Relaxed surfaces of AsKNa2 (Fm-3m)

Miller indices refer to the conventional cell with roughly a = 7.3 Å. A slab's termination, or an adsorbate's site, needn't be the most stable one. Unless it was free, the lattice is the bulk crystal's, which may come from another functional.

A (111) slab (8 As, 8 K and 16 Na atoms), relaxed in r2SCAN+rVV10:
32
Lattice="5.1555 0 0 0 8.9296 0 0 0 32.3978" pbc="T T F"
K 0 3.088 7.833
Na 0 6.366 8.742
Na 2.578 1.173 8.975
As 2.578 4.404 9.739
As 0 0.108 9.958
Na 2.578 7.37 10.509
Na 0 3.008 10.945
K 2.578 1.42 12.044
K 0 6.018 11.957
Na 2.578 4.472 13.004
Na 0 8.925 13.068
As 0 2.988 14.09
As 2.578 7.431 14.085
Na 0 5.959 15.129
Na 2.578 1.483 15.165
K 2.578 4.481 16.17
K 0 8.913 16.228
Na 0 2.981 17.233
Na 2.578 7.435 17.269
As 2.578 1.477 18.308
As 0 5.963 18.313
Na 2.578 4.469 19.33
Na 0 8.922 19.394
K 0 3.045 20.354
K 2.578 7.376 20.44
Na 2.578 1.457 21.453
Na 0 6.025 21.889
As 2.578 4.357 22.44
As 0 0.061 22.659
Na 0 3.292 23.423
Na 2.578 7.028 23.656
K 2.578 1.376 24.565

A (111) slab (4 As, 4 K and 8 Na atoms), relaxed in r2SCAN+rVV10 with the first 8 atoms held:
16
Lattice="5.1555 0 0 -2.5778 4.4648 0 0 0 31.3455" pbc="T T F"
K 2.578 1.488 11.989
Na 0 0 13.042
As 0 2.977 14.094
Na 2.578 1.488 15.147
K 0 0 16.199
Na 0 2.977 17.251
As 2.578 1.488 18.304
Na 0 0 19.356
K 0 2.977 7.219
Na 2.578 1.488 8.967
As 0 0 9.649
Na 0 2.977 10.716
K 0 2.977 20.509
Na 2.578 1.488 22.183
As 0 0 22.496
Na 0 2.977 23.805

A (331) slab (14 As, 14 K and 28 Na atoms), relaxed in r2SCAN+rVV10 with the first 22 atoms held:
56
Lattice="10.311 0 0 2.5778 11.2362 0 0 0 27.2687" pbc="T T F"
Na 2.578 10.053 11.544
Na 7.733 10.053 11.544
As 5.156 8.279 11.962
As 10.311 8.279 11.962
Na 2.578 6.505 12.38
Na 7.733 6.505 12.38
K 5.156 4.731 12.798
K 10.311 4.731 12.798
Na 2.578 2.957 13.216
Na 7.733 2.957 13.216
As 5.156 1.183 13.634
As 10.311 1.183 13.634
Na 5.156 10.645 14.053
Na 10.311 10.645 14.053
K 2.578 8.871 14.471
K 7.733 8.871 14.471
Na 5.156 7.097 14.889
Na 10.311 7.097 14.889
As 2.578 5.322 15.307
As 7.733 5.322 15.307
Na 5.156 3.548 15.725
Na 10.311 3.548 15.725
Na 5.114 10.513 7.507
Na 10.23 10.925 7.538
K 5.522 3.306 7.747
Na 9.086 2.774 8.224
Na 2.27 2.215 8.363
As 5.016 0.184 8.603
As 10.331 0.202 8.631
K 2.438 8.07 9.249
K 7.816 8.054 9.248
Na 10.326 5.706 9.976
Na 5.133 5.946 10.099
As 2.628 4.28 10.333
As 7.691 4.277 10.269
Na 5.072 2.351 10.75
K 7.692 0.479 10.778
K 2.593 0.26 10.894
Na 10.423 2.321 10.856
Na 5.044 0.044 16.413
K 2.562 2.106 16.375
Na 0.084 0.015 16.519
K 7.774 1.887 16.491
As 5.105 9.322 16.936
As 10.353 9.325 17
Na 2.6 7.656 17.169
Na 7.718 7.895 17.292
K 5.296 5.531 18.019
K 10.228 5.548 18.02
As 5.136 2.163 18.638
As 10.451 2.182 18.666
Na 2.885 0.15 18.906
Na 8.958 10.828 19.045
K 12.523 10.296 19.522
Na 7.815 2.677 19.731
Na 2.619 3.088 19.761

A (100) slab (8 As, 8 K and 16 Na atoms), relaxed in r2SCAN+rVV10:
32
Lattice="7.291 0 0 0 7.291 0 0 0 30.142" pbc="T T F"
Na 5.468 1.823 8.169
Na 5.468 5.468 8.169
K 0.749 0 8.925
K 2.896 3.645 8.925
As 3.809 0 9.59
As 7.127 3.645 9.59
Na 5.468 1.823 11.312
Na 5.468 5.468 11.312
Na 1.823 1.823 11.466
Na 1.823 5.468 11.466
As 0.042 0 13.244
K 3.741 0 13.246
As 3.603 3.645 13.244
K 7.196 3.645 13.246
Na 1.823 1.823 15.031
Na 1.823 5.468 15.031
Na 5.468 1.823 15.111
Na 5.468 5.468 15.111
K 0.095 0 16.896
As 3.688 0 16.898
K 3.55 3.645 16.896
As 7.249 3.645 16.898
Na 5.468 1.823 18.676
Na 5.468 5.468 18.676
Na 1.823 1.823 18.83
Na 1.823 5.468 18.83
As 0.164 0 20.552
As 3.482 3.645 20.552
K 4.395 0 21.217
K 6.542 3.645 21.217
Na 1.823 1.823 21.973
Na 1.823 5.468 21.973

A (210) slab (7 As, 7 K and 14 Na atoms), relaxed in r2SCAN+rVV10 with the first 10 atoms held:
28
Lattice="7.291 0 0 -3.6455 8.1516 0 0 0 26.9722" pbc="T T F"
As 0 6.521 11.856
K 3.645 6.521 11.856
Na -1.823 4.076 12.671
Na 1.823 4.076 12.671
As 0 1.63 13.486
K 3.645 1.63 13.486
Na -1.823 7.336 14.301
Na 1.823 7.336 14.301
K 0 4.891 15.116
As 3.645 4.891 15.116
K 1.813 2.043 7.247
Na 5.061 1.715 8.213
As 7.208 0.086 8.771
Na -2.317 5.753 8.999
Na 1.697 6.109 9.359
As 3.587 3.342 10.107
K 0.063 3.196 10.323
Na 2.134 0.633 10.64
Na 5.439 0.756 11.099
Na 1.852 2.505 15.873
Na 5.157 2.628 16.333
K 7.228 0.065 16.65
As 0.059 8.07 16.866
Na 1.948 5.303 17.614
Na -1.329 5.66 17.973
As 0.083 3.175 18.201
Na 2.23 1.546 18.759
K 5.478 1.217 19.725
